Relaxed structures from a DFT study of an O vacancy near the interface of amorphous Hf0.5Zr0.5O2 on amorphous SiO2

They can include metastable forms and reference structures, such as a clean host or a free molecule. Learned potentials proposed many of the starting structures, and made any amorphous part.

A periodic cell (Hf20O149Si35Zr20), relaxed in r2SCAN:
224
Lattice="11 0 0 0 11 0 0 0 24.4819" pbc="T T T"
O 7.074 3.728 0.106
Hf 8.002 7.384 0.134
Si 8.025 2.408 0.223
Zr 3.287 10.754 0.265
O 0.765 8.678 0.473
O 1.191 3.303 0.564
O 7.042 1.288 0.937
Hf 4.303 7.573 0.927
O 9.328 2.831 1.124
Zr 10.622 4.676 1.188
O 6.211 8.038 1.193
O 1.557 0.273 1.3
O 9.045 8.775 1.345
Hf 10.784 10.295 1.256
O 8.681 5.938 1.55
Zr 7.286 10.138 1.458
O 3.984 0.877 1.901
O 3.414 9.265 1.922
O 9.091 0.193 1.982
Zr 2.24 2.139 2.093
O 0.64 5.945 2.332
O 4.222 3.356 2.504
O 3.418 6.704 2.514
Hf 5.69 1.955 2.737
O 5.872 10.815 2.939
O 0.251 1.644 3.027
O 7.404 3.017 3.007
O 0.215 9.109 2.951
Hf 9.292 1.937 3.135
Hf 7.871 5.002 3.237
O 9.82 4.18 3.255
Hf 1.669 7.666 3.307
O 7.551 9.118 3.262
O 1.72 3.622 3.447
Zr 9.344 8.242 3.381
Zr 3.736 10.477 3.555
Zr 3.932 5.02 3.692
O 5.941 5.474 3.655
O 2.576 1.048 3.97
O 8.226 0.613 4.368
Zr 0.375 5.044 4.407
O 8.35 6.651 4.371
O 10.942 7.157 4.486
O 2.734 8.804 4.573
O 5.364 1.707 4.67
O 2.193 6.035 4.683
Zr 6.739 10.081 4.867
Hf 1.149 2.04 5.021
O 10.018 2.384 5.225
O 9.236 9.101 5.292
O 4.737 10.17 5.256
O 3.895 3.898 5.395
O 7.638 4.414 5.457
O 6.182 8.156 5.492
O 0.317 0.202 5.64
O 4.473 6.308 5.655
Zr 6.523 6.198 5.759
O 1.279 3.912 5.887
Zr 9.239 0.377 6.101
O 10.179 5.349 6.12
Hf 4.166 8.379 6.212
Zr 9.823 7.37 6.299
Hf 4.477 2.205 6.398
Zr 9.065 3.652 6.636
O 2.453 1.643 6.652
Hf 2.778 5.186 6.662
O 7.329 10.659 6.728
O 8.053 6.776 7.141
O 8.41 1.841 7.215
O 0.51 8.06 7.195
Zr 0.929 10.111 7.171
O 2.861 9.719 7.395
O 3.178 7.039 7.538
O 4.901 0.566 7.593
O 5.944 2.902 7.646
O 9.88 10.288 7.756
O 3.454 3.699 8.001
O 5.133 8.726 7.965
O 0.035 3.044 8.101
O 1.28 5.524 8.108
O 5.836 5.763 8.166
Zr 6.793 0.982 8.289
Zr 1.861 2.249 8.573
O 8.799 4.233 8.582
O 0.964 0.426 8.686
Hf 1.692 7.431 8.879
Hf 7.804 6.036 9.034
Hf 4.058 10.34 9.032
Hf 5.131 4.012 9.319
Zr 10.847 4.639 9.321
O 9.791 6.501 9.376
Hf 4.927 7.371 9.429
O 3.364 1.262 9.591
O 8.465 1.133 9.705
O 3.218 8.505 9.737
O 0.458 8.926 9.698
O 6.092 10.435 9.657
Zr 10.152 10.778 9.754
O 6.951 7.593 9.9
O 3.823 5.782 10.003
O 5.986 2.209 10.123
O 6.889 4.634 10.281
O 1.43 3.553 10.375
Hf 7.998 2.917 10.642
O 1.123 6.287 10.594
O 9.094 9.276 10.741
O 9.864 3.69 10.99
Zr 10.458 7.678 11.04
O 10.936 0.922 11.11
O 4.013 3.637 11.1
Zr 7.083 9.367 11.089
O 5.148 8.316 11.418
O 3.923 10.574 11.381
Hf 4.213 1.663 11.48
Hf 2.633 5.082 11.534
Hf 0.311 2.615 11.961
O 9.012 6.668 12.083
O 7.348 10.97 12.159
Si 4.244 9.315 12.346
O 2.401 1.857 12.444
O 7.867 2.483 12.525
O 0.412 7.93 12.733
O 5.443 1.614 13.002
O 3.54 5.98 13.05
Si 7.006 1.23 13.101
O 1.041 4.342 13.066
O 7.368 8.32 13.163
O 3.028 8.703 13.22
Si 8.447 7.117 13.503
O 5.296 9.82 13.514
O 0.317 1.857 13.822
Si 1.851 1.402 13.935
O 2.01 10.841 14.173
O 9.623 4.195 14.323
O 7.721 5.94 14.335
Si 0.127 7.626 14.286
Si 6.273 8.812 14.342
Si 4.375 6.152 14.42
Si 0.227 4.568 14.498
O 5.426 7.418 14.505
O 9.524 7.84 14.494
O 7.462 0.842 14.603
Si 2.4 9.351 14.579
O 5.078 4.699 14.666
O 0.454 6.136 14.773
O 2.757 2.175 15.008
O 1.072 8.62 15.127
Si 8.39 4.765 15.236
Si 7.505 10.647 15.678
O 7.188 3.813 15.807
O 3.476 6.394 15.773
O 3.474 9.345 15.799
O 0.64 3.834 15.873
Si 5.572 3.976 16.034
O 4.878 2.549 16.389
O 8.972 10.779 16.422
Si 3.345 2.037 16.503
O 9.122 5.383 16.537
O 6.424 10.984 16.826
O 0.132 1.395 16.887
O 3.121 0.548 17.061
Si 0.771 2.894 17.171
Si 4.188 6.304 17.231
O 5.063 4.926 17.269
Si 3.32 9.977 17.287
Si 9.849 0.603 17.528
O 2.367 2.892 17.477
O 5.294 7.467 17.482
Si 8.851 5.678 18.092
O 2.234 9.115 18.126
O 8.998 1.759 18.329
O 7.544 6.552 18.267
O 4.585 9.864 18.251
Si 6.091 10.367 18.264
O 3.089 6.551 18.39
O 0.017 3.426 18.511
O 6.995 9.07 18.637
O 10.101 6.509 18.652
Si 6.397 7.558 18.666
O 10.307 10.562 18.685
O 8.585 4.304 18.895
Si 9.566 3.056 19.144
Si 2.526 7.883 19.159
O 6.237 0.483 19.384
O 1.159 7.492 19.843
Si 10.61 7.19 20.012
O 5.825 7.154 20.126
Si 9.908 10.196 20.214
O 3.528 8.339 20.366
O 9.858 8.589 20.35
O 8.476 10.796 20.638
Si 7.05 0.526 20.758
O 9.625 2.822 20.762
O 7.157 2.094 21.057
O 10.398 6.145 21.237
Si 4.66 7.526 21.195
O 10.994 10.878 21.214
Si 8.366 2.856 21.79
O 3.933 6.213 21.797
O 6.211 10.828 21.937
O 7.836 4.338 22.144
O 5.352 8.417 22.379
Si 0.453 0.313 22.694
O 1.001 1.857 22.709
O 1.027 7.501 22.666
O 5.217 4.196 22.813
Si 10.638 6.601 22.775
O 2.596 4.091 22.887
Si 3.883 5.11 22.993
O 1.75 10.268 23.04
Si 6.079 9.701 23.062
O 8.602 2.08 23.21
Si 6.701 4.633 23.276
O 9.411 7.486 23.272
Si 1.955 2.804 23.64
Si 1.602 8.658 23.604
O 6.767 6.171 23.664
O 10.766 5.376 23.836
O 7.461 9.357 23.847
O 10.43 10.987 23.871
O 3.177 8.579 23.985
O 3.074 1.813 24.275
O 5.231 10.319 24.318
O 3.923 5.897 24.401

A periodic cell (Hf20O149Si35Zr20, charge +1, net moment 1 μB), relaxed in r2SCAN:
224
Lattice="11 0 0 0 11 0 0 0 24.4819" pbc="T T T"
O 7.059 3.724 0.085
Hf 7.995 7.402 0.092
Si 8.007 2.401 0.2
Zr 3.304 10.766 0.27
O 0.802 8.669 0.479
O 1.162 3.324 0.577
O 7.042 1.281 0.934
Hf 4.296 7.567 0.945
O 9.315 2.826 1.092
Zr 10.585 4.7 1.152
O 6.202 8.063 1.159
Hf 10.79 10.276 1.243
O 1.539 0.28 1.298
O 9.044 8.756 1.338
O 8.653 5.93 1.5
Zr 7.299 10.146 1.465
O 3.973 0.879 1.908
O 3.449 9.289 1.894
O 9.105 0.185 1.98
Zr 2.229 2.15 2.095
O 0.6 5.947 2.323
O 4.204 3.347 2.5
O 3.385 6.719 2.535
Hf 5.675 1.952 2.741
O 5.862 10.817 2.937
O 0.24 1.676 3.043
O 7.388 3.015 2.989
O 0.197 9.103 2.954
Hf 9.274 1.941 3.119
O 9.787 4.184 3.226
Hf 7.834 5.002 3.191
Hf 1.63 7.647 3.319
O 7.538 9.116 3.258
O 1.737 3.651 3.449
Zr 9.326 8.24 3.381
O 5.899 5.466 3.631
Zr 3.713 10.48 3.554
Zr 3.87 5 3.682
O 2.556 1.054 3.973
O 8.309 6.639 4.339
O 8.206 0.611 4.359
Zr 0.332 5.027 4.4
O 10.898 7.142 4.493
O 2.714 8.805 4.554
O 5.345 1.71 4.674
O 2.143 6.031 4.694
Zr 6.713 10.078 4.861
Hf 1.117 2.031 5.022
O 9.979 2.392 5.221
O 9.206 9.088 5.303
O 4.711 10.174 5.255
O 3.874 3.904 5.406
O 7.587 4.402 5.432
O 6.143 8.156 5.479
O 4.425 6.318 5.645
O 0.283 0.205 5.663
Zr 6.472 6.192 5.701
O 1.244 3.9 5.887
Zr 9.203 0.381 6.101
O 10.136 5.329 6.119
Hf 4.123 8.383 6.2
Zr 9.774 7.349 6.302
Hf 4.447 2.2 6.396
Zr 8.997 3.65 6.619
O 2.424 1.632 6.658
Hf 2.737 5.184 6.663
O 7.296 10.652 6.726
O 7.991 6.737 7.116
O 8.366 1.834 7.216
O 0.455 8.051 7.212
Zr 0.872 10.105 7.199
O 2.813 9.727 7.37
O 4.874 0.555 7.593
O 3.138 7.034 7.556
O 5.907 2.886 7.662
O 9.834 10.312 7.78
O 3.408 3.696 8.002
O 5.082 8.741 7.963
O 10.986 3.021 8.11
O 1.229 5.503 8.116
O 5.758 5.741 8.175
Zr 6.762 0.963 8.289
Zr 1.818 2.241 8.558
O 8.737 4.203 8.591
O 0.937 0.408 8.736
Hf 1.624 7.406 8.893
Hf 7.724 6.015 9.014
Hf 4.001 10.334 9.008
Hf 5.078 3.991 9.316
Zr 10.78 4.617 9.318
O 9.709 6.478 9.361
Hf 4.844 7.345 9.388
O 3.339 1.279 9.576
O 8.418 1.128 9.723
O 3.139 8.508 9.721
O 0.377 8.902 9.717
O 6.05 10.431 9.696
Zr 10.105 10.763 9.786
O 6.879 7.573 9.89
O 3.73 5.781 10.018
O 5.946 2.191 10.145
O 6.833 4.62 10.285
O 1.359 3.517 10.393
Hf 7.956 2.916 10.632
O 1.022 6.259 10.598
O 8.995 9.257 10.721
O 9.814 3.681 11.012
Zr 10.343 7.651 11.023
O 3.966 3.614 11.078
Zr 6.992 9.326 11.097
O 10.848 0.884 11.2
O 3.839 10.564 11.324
O 5.045 8.265 11.365
Hf 4.174 1.649 11.457
Hf 2.528 5.016 11.497
Hf 0.251 2.598 11.997
O 8.895 6.671 12.111
Si 4.088 9.259 12.239
O 7.358 10.86 12.294
O 2.377 1.897 12.46
O 7.836 2.428 12.528
O 0.267 7.944 12.721
O 5.402 1.528 13.009
Si 6.963 1.187 13.076
O 0.968 4.339 13.066
O 2.827 8.667 13.062
O 3.325 5.719 13.155
O 7.201 8.236 13.23
Si 8.341 7.088 13.543
O 5.125 9.694 13.454
O 0.335 1.934 13.913
Si 1.861 1.439 13.959
O 1.915 10.857 14.086
O 5.179 7.142 14.321
Si 0.005 7.635 14.271
Si 5.931 8.548 14.27
O 9.664 4.11 14.429
O 7.704 5.865 14.39
Si 2.252 9.346 14.433
Si 0.254 4.568 14.537
Si 4.209 5.859 14.472
O 9.407 7.852 14.521
O 7.393 0.884 14.675
O 5.052 4.485 14.716
O 0.372 6.158 14.755
O 2.839 2.113 15.043
O 0.948 8.658 15.083
Si 8.439 4.736 15.294
O 3.39 9.321 15.579
Si 8.125 0.419 15.941
O 7.279 3.723 15.86
O 3.454 6.158 15.897
O 0.801 3.966 15.952
Si 5.657 3.841 16.075
O 9.662 0.556 16.19
O 5.07 2.353 16.389
Si 3.486 1.99 16.516
O 9.178 5.397 16.562
Si 3.532 9.956 17.049
O 3.178 0.525 17.109
O 0.703 1.609 17.199
O 7.466 10.767 17.177
Si 1.133 3.184 17.318
O 5.163 4.777 17.322
Si 4.202 6.102 17.337
O 5.101 9.944 17.338
O 2.748 3.103 17.461
Si 10.357 0.894 17.661
O 5.256 7.306 17.656
Si 8.993 5.786 18.103
O 2.686 9.061 18.077
Si 6.34 10.256 18.248
O 7.627 6.568 18.267
O 9.427 1.979 18.43
O 3.079 6.372 18.479
O 10.237 6.691 18.559
O 10.494 10.61 18.614
O 0.37 3.704 18.672
Si 6.391 7.379 18.815
O 8.862 4.46 19.006
O 6.855 8.924 18.965
Si 2.716 7.834 19.139
O 6.147 0.409 19.335
Si 9.908 3.287 19.296
O 1.282 7.705 19.802
Si 10.746 7.304 19.959
Si 9.993 10.264 20.144
O 5.91 6.834 20.26
O 3.778 8.291 20.282
O 9.943 8.669 20.306
O 8.513 10.842 20.368
Si 7.098 0.556 20.645
O 7.31 2.126 20.865
O 9.795 2.964 20.888
O 10.501 6.218 21.143
O 10.996 10.973 21.194
Si 4.771 7.449 21.254
Si 8.416 2.888 21.765
O 3.891 6.268 21.904
O 6.367 10.883 21.898
O 7.818 4.341 22.122
O 5.469 8.449 22.33
O 1.027 7.534 22.648
Si 0.464 0.324 22.702
O 1.005 1.865 22.734
Si 10.645 6.622 22.721
O 5.201 4.203 22.794
O 2.579 4.105 22.908
Si 3.871 5.106 23.047
Si 6.135 9.762 23.02
O 1.759 10.271 23.03
O 8.55 2.064 23.17
O 9.384 7.476 23.195
Si 6.688 4.634 23.26
O 6.751 6.174 23.646
Si 1.629 8.661 23.602
Si 1.941 2.821 23.668
O 10.757 5.393 23.783
O 7.481 9.405 23.862
O 10.425 10.961 23.852
O 3.207 8.563 23.965
O 5.211 10.402 24.197
O 3.061 1.845 24.318
O 3.935 5.851 24.474

A periodic cell (Hf20O149Si35Zr20, charge +2), relaxed in r2SCAN:
224
Lattice="11 0 0 0 11 0 0 0 24.4819" pbc="T T T"
O 7.129 3.808 0.094
Hf 8.027 7.461 0.05
Si 8.041 2.459 0.21
Zr 3.347 10.763 0.259
O 1.259 3.331 0.546
O 0.826 8.705 0.456
O 7.048 1.348 0.919
Hf 4.337 7.569 0.929
O 9.36 2.885 1.087
O 6.226 8.11 1.104
Zr 10.734 4.657 1.17
O 9.082 8.868 1.222
Hf 10.821 10.331 1.227
O 1.606 0.297 1.285
Zr 7.321 10.19 1.382
O 8.687 6.181 1.655
O 9.119 0.256 1.912
O 4.044 0.885 1.893
O 3.474 9.287 1.91
Zr 2.307 2.152 2.069
O 0.694 5.965 2.308
O 4.254 3.366 2.494
O 3.44 6.721 2.529
Hf 5.733 1.971 2.721
O 0.19 9.092 2.897
O 5.938 10.821 2.909
O 0.285 1.692 2.979
O 7.44 3.044 2.985
Hf 9.317 1.964 3.087
O 7.588 9.078 3.145
O 9.845 4.225 3.204
Hf 7.888 5.037 3.21
Zr 9.336 8.134 3.201
Hf 1.675 7.689 3.288
O 1.764 3.652 3.431
Zr 3.791 10.498 3.537
Zr 3.932 5.024 3.685
O 5.954 5.469 3.652
O 2.614 1.065 3.944
O 8.246 0.617 4.306
Zr 0.392 5.058 4.388
O 8.354 6.638 4.398
O 10.944 7.164 4.43
O 5.364 1.698 4.645
O 2.713 8.847 4.572
O 2.193 6.051 4.697
Zr 6.822 10.007 4.791
Hf 1.168 2.053 4.961
O 10.036 2.396 5.176
O 9.183 9.088 5.181
O 4.81 10.121 5.205
O 3.893 3.891 5.401
O 7.646 4.391 5.449
O 0.322 0.208 5.526
O 6.213 8.11 5.451
O 4.471 6.293 5.631
Zr 6.529 6.164 5.742
O 1.271 3.901 5.887
Zr 9.254 0.387 6.027
O 10.186 5.361 6.073
Zr 9.786 7.407 6.189
Hf 4.185 8.357 6.156
Hf 4.482 2.179 6.358
O 2.454 1.601 6.619
Zr 9.098 3.651 6.584
Hf 2.768 5.165 6.651
O 7.362 10.633 6.673
Zr 0.977 10.095 7.015
O 8.095 6.753 7.142
O 8.431 1.831 7.176
O 0.478 8.058 7.203
O 2.879 9.655 7.364
O 4.91 0.523 7.542
O 5.935 2.848 7.644
O 3.211 6.997 7.553
O 9.939 10.261 7.653
O 5.152 8.691 7.906
O 3.424 3.672 7.998
O 1.228 5.538 8.131
O 5.815 5.696 8.121
Zr 6.813 0.9 8.226
O 0.058 3.004 8.156
Zr 1.872 2.192 8.53
O 8.863 4.242 8.536
O 1.01 0.338 8.598
Hf 1.706 7.432 8.849
Hf 7.764 5.953 8.981
Hf 4.094 10.312 8.981
Hf 5.125 3.943 9.282
Hf 4.92 7.323 9.339
Zr 10.84 4.612 9.365
O 3.38 1.233 9.569
O 6.114 10.373 9.614
Zr 10.17 10.805 9.628
O 8.479 1.104 9.656
O 3.246 8.486 9.734
O 9.606 6.371 9.817
O 6.931 7.524 9.827
O 0.484 8.881 9.797
O 3.811 5.747 9.977
O 5.982 2.143 10.134
O 6.891 4.553 10.243
O 1.414 3.545 10.408
O 9.098 9.277 10.536
Hf 7.994 2.843 10.625
O 1.11 6.328 10.604
O 10.983 0.904 11.016
O 9.845 3.617 11.007
Zr 10.43 7.771 11.031
O 4.019 3.593 11.065
Zr 7.138 9.223 11.067
O 3.947 10.536 11.322
Hf 4.266 1.632 11.431
Hf 2.597 5.033 11.419
O 5.188 8.217 11.384
Hf 0.309 2.555 11.967
Si 4.242 9.234 12.194
O 7.297 10.829 12.151
O 2.426 1.829 12.399
O 7.883 2.352 12.503
O 7.992 8.036 12.725
O 0.083 7.878 12.884
O 5.445 1.508 13.025
Si 7.003 1.113 13.057
O 0.896 4.314 13.102
O 3.35 5.831 13.066
O 2.995 8.597 13.056
O 5.21 9.695 13.485
O 0.354 1.678 13.794
Si 1.918 1.362 13.883
O 2.25 10.809 14.178
O 9.504 4.306 14.324
Si 8.167 7.762 14.271
Si 4.19 5.913 14.403
O 5.255 7.197 14.384
Si 2.487 9.282 14.418
O 7.529 0.677 14.549
Si 0.129 4.59 14.52
Si 0.057 7.672 14.468
O 4.971 4.523 14.647
O 7.765 6.278 14.748
Si 5.386 8.733 14.741
O 2.792 2.182 14.948
O 0.308 6.159 14.899
O 9.574 8.19 14.956
O 1.262 8.566 15.131
O 7.074 8.964 15.141
Si 8.377 4.88 15.346
O 3.905 9.193 15.609
Si 7.621 10.646 15.724
O 0.602 3.776 15.841
O 7.164 3.874 15.782
O 3.374 6.252 15.784
Si 5.556 3.886 16.025
Si 3.371 1.942 16.425
O 4.92 2.43 16.39
O 8.993 10.761 16.53
O 9.214 5.226 16.675
O 6.357 10.777 16.696
O 3.172 0.367 16.797
O 0.162 1.347 16.892
Si 0.788 2.855 17.149
Si 4.119 6.169 17.231
Si 3.502 9.878 17.223
O 5.028 4.831 17.252
O 2.392 2.746 17.432
O 5.181 7.422 17.412
Si 9.921 0.589 17.616
O 2.414 8.892 17.841
O 7.392 6.363 18.116
Si 8.806 5.626 18.173
Si 6.191 10.297 18.24
O 4.642 9.924 18.319
O 9.081 1.75 18.397
O 3.058 6.371 18.42
O 0.082 3.414 18.506
O 7.018 8.938 18.523
Si 6.347 7.452 18.583
O 9.909 6.634 18.721
O 10.379 10.511 18.722
O 8.64 4.285 19.041
Si 2.535 7.78 19.067
O 6.513 0.473 19.23
Si 9.659 3.05 19.213
O 1.095 7.584 19.652
O 5.793 7.104 20.049
Si 10.591 7.233 20.037
O 3.512 8.291 20.256
Si 10.003 10.212 20.282
O 9.893 8.62 20.484
Si 7.16 0.562 20.704
O 8.591 10.845 20.698
O 9.737 2.799 20.822
O 7.236 2.132 20.981
Si 4.652 7.527 21.139
O 10.513 6.14 21.225
O 0.136 10.911 21.193
Si 8.424 2.868 21.788
O 3.939 6.238 21.785
O 6.221 10.846 21.784
O 7.909 4.357 22.124
O 5.355 8.472 22.255
O 1.102 7.528 22.638
Si 0.554 0.339 22.689
O 1.09 1.881 22.698
O 5.283 4.231 22.757
Si 10.722 6.615 22.768
O 2.66 4.109 22.867
Si 3.942 5.126 22.977
Si 6.091 9.749 22.952
O 1.843 10.287 23.038
O 8.587 2.075 23.202
Si 6.759 4.675 23.236
O 9.478 7.489 23.234
Si 2.036 2.825 23.628
O 6.818 6.221 23.591
Si 1.673 8.675 23.596
O 7.473 9.394 23.734
O 10.499 0.009 23.831
O 10.833 5.399 23.839
O 3.246 8.576 23.98
O 5.263 10.412 24.191
O 3.14 1.847 24.296
O 3.995 5.893 24.394

A periodic cell (Hf20O149Si35Zr20, charge +1, net moment 1 μB), relaxed in r2SCAN:
224
Lattice="11 0 0 0 11 0 0 0 24.4819" pbc="T T T"
O 7.034 3.77 0.04
Hf 8.007 7.444 0.023
Si 7.979 2.447 0.171
Zr 3.317 10.802 0.251
O 0.811 8.706 0.434
O 1.167 3.358 0.554
O 7.023 1.331 0.925
Hf 4.303 7.591 0.935
O 9.293 2.884 1.054
Zr 10.594 4.734 1.116
O 6.206 8.09 1.111
Hf 10.794 10.319 1.184
O 1.548 0.317 1.264
O 9.052 8.807 1.264
Zr 7.295 10.181 1.411
O 8.655 6.004 1.488
O 9.107 0.23 1.917
O 3.986 0.907 1.889
O 3.439 9.313 1.889
Zr 2.243 2.186 2.066
O 0.608 5.985 2.288
O 4.212 3.378 2.501
O 3.401 6.743 2.534
Hf 5.683 1.981 2.733
O 0.191 9.136 2.892
O 5.872 10.836 2.912
O 0.245 1.734 2.99
O 7.388 3.058 2.976
Hf 9.273 1.975 3.068
O 9.789 4.225 3.19
Hf 7.838 5.047 3.17
O 7.545 9.126 3.186
Hf 1.638 7.697 3.278
Zr 9.33 8.248 3.292
O 1.754 3.688 3.438
Zr 3.724 10.514 3.534
Zr 3.864 5.025 3.7
O 5.902 5.489 3.652
O 2.559 1.087 3.943
O 8.198 0.639 4.301
O 8.325 6.67 4.32
Zr 0.339 5.078 4.354
O 10.918 7.203 4.444
O 2.67 8.856 4.55
O 5.321 1.721 4.661
O 2.143 6.067 4.688
Zr 6.738 10.06 4.816
Hf 1.116 2.072 4.976
O 9.98 2.408 5.173
O 9.183 9.122 5.222
O 4.733 10.147 5.21
O 3.832 3.916 5.421
O 7.599 4.429 5.432
O 6.154 8.145 5.445
O 0.274 0.234 5.554
Zr 6.47 6.196 5.707
O 4.415 6.317 5.665
O 1.197 3.925 5.879
Zr 9.197 0.431 6.044
O 10.133 5.388 6.028
Zr 9.754 7.4 6.224
Hf 4.104 8.376 6.169
Hf 4.422 2.2 6.38
O 2.395 1.627 6.634
Zr 9.045 3.684 6.575
Hf 2.681 5.186 6.685
O 7.31 10.667 6.681
O 8.034 6.766 7.127
Zr 0.913 10.119 7.053
O 8.356 1.875 7.178
O 0.388 8.088 7.275
O 2.834 9.718 7.306
O 4.872 0.538 7.54
O 3.081 7.025 7.577
O 5.864 2.864 7.672
O 9.884 10.346 7.682
O 5.071 8.712 7.91
O 3.35 3.698 8.015
O 1.113 5.533 8.139
O 5.731 5.69 8.145
O 0.001 2.982 8.182
Zr 6.759 0.94 8.261
O 8.845 4.311 8.49
Zr 1.812 2.196 8.562
O 1.001 0.305 8.678
Hf 7.677 5.964 8.988
Hf 1.558 7.406 8.967
Hf 4.019 10.329 8.962
Hf 5.053 3.942 9.324
Hf 4.814 7.3 9.309
Zr 10.761 4.594 9.422
O 3.366 1.273 9.555
O 6.041 10.409 9.647
O 8.419 1.136 9.687
O 3.114 8.504 9.71
Zr 10.102 10.792 9.679
O 6.845 7.54 9.808
O 9.499 6.338 9.891
O 0.299 8.825 9.904
O 3.723 5.734 10.014
O 5.928 2.141 10.161
O 6.852 4.533 10.245
O 1.339 3.475 10.443
O 8.907 9.314 10.457
O 1.001 6.228 10.635
Hf 7.903 2.808 10.739
O 9.774 3.57 11.049
O 10.886 0.841 11.121
O 3.965 3.57 11.099
Zr 6.998 9.253 11.116
Zr 10.126 7.783 11.15
O 3.842 10.515 11.243
O 5.052 8.152 11.268
Hf 4.209 1.601 11.455
Hf 2.491 4.975 11.463
Hf 0.246 2.509 12.038
Si 4.088 9.167 12.065
O 7.356 10.802 12.252
O 2.381 1.782 12.43
O 7.783 2.339 12.611
O 8.165 7.96 12.587
O 0.064 7.788 12.871
O 2.835 8.581 12.925
O 5.387 1.391 13.025
O 0.92 4.238 13.138
Si 6.962 1.05 13.186
O 3.172 5.67 13.165
O 5.171 9.559 13.274
Si 1.915 1.339 13.941
O 0.358 1.693 13.887
O 5.08 7.056 14.166
Si 8.121 7.706 14.198
O 2.207 10.775 14.2
Si 2.416 9.225 14.341
O 9.63 4.137 14.417
Si 4.115 5.775 14.429
O 7.84 6.123 14.484
Si 0.008 7.61 14.461
Si 5.381 8.57 14.519
O 4.969 4.423 14.648
Si 0.226 4.526 14.6
O 7.388 0.668 14.701
O 0.337 6.111 14.898
O 9.526 8.09 14.934
O 2.843 2.136 14.98
O 6.926 8.598 14.953
O 1.214 8.522 15.102
Si 8.452 4.852 15.281
O 3.855 9.107 15.381
O 7.246 3.857 15.731
O 3.443 6.146 15.877
O 0.78 3.841 15.977
Si 5.653 3.819 15.993
O 9.67 0.683 16.199
Si 8.041 0.839 16.163
O 5.117 2.309 16.287
Si 3.544 1.93 16.414
O 9.222 5.345 16.603
O 3.303 0.377 16.841
Si 3.766 9.861 16.959
O 7.708 10.579 17.155
O 0.811 1.49 17.281
Si 1.192 3.069 17.341
O 5.136 4.711 17.263
Si 4.206 6.039 17.311
O 5.303 9.877 17.264
O 2.82 2.982 17.427
Si 10.387 0.833 17.641
O 5.265 7.25 17.611
O 2.819 8.931 17.836
Si 8.999 5.721 18.138
Si 6.577 10.168 18.189
O 7.55 6.347 18.291
O 3.094 6.303 18.462
O 9.572 1.905 18.563
O 10.154 6.749 18.561
O 10.513 10.52 18.583
O 0.498 3.647 18.711
Si 6.396 7.293 18.798
Si 2.74 7.801 19.031
O 6.937 8.801 18.953
O 8.995 4.409 19.055
O 6.25 0.313 19.271
Si 10.04 3.236 19.358
O 1.279 7.758 19.628
Si 10.764 7.33 19.928
Si 10.041 10.261 20.126
O 5.851 6.798 20.238
O 3.764 8.311 20.183
O 10.007 8.677 20.388
O 8.559 10.802 20.413
Si 7.148 0.548 20.599
O 7.378 2.123 20.788
O 9.875 2.971 20.963
O 0.064 0.016 21.137
O 10.595 6.22 21.106
Si 4.736 7.489 21.203
Si 8.44 2.889 21.738
O 3.837 6.344 21.895
O 6.364 10.947 21.866
O 7.823 4.341 22.075
O 5.441 8.514 22.247
Si 0.503 0.361 22.65
O 1.066 7.579 22.603
O 1.046 1.899 22.705
O 5.199 4.271 22.72
Si 10.694 6.649 22.679
O 2.584 4.151 22.892
Si 3.869 5.16 23.015
Si 6.127 9.806 22.964
O 1.799 10.31 23.002
O 9.414 7.483 23.145
O 8.512 2.071 23.154
Si 6.691 4.67 23.197
Si 1.959 2.861 23.648
O 6.776 6.213 23.573
Si 1.655 8.701 23.568
O 10.8 5.434 23.76
O 7.473 9.425 23.799
O 10.453 10.995 23.79
O 3.228 8.599 23.956
O 5.226 10.437 24.169
O 3.08 1.894 24.313
O 3.959 5.883 24.453
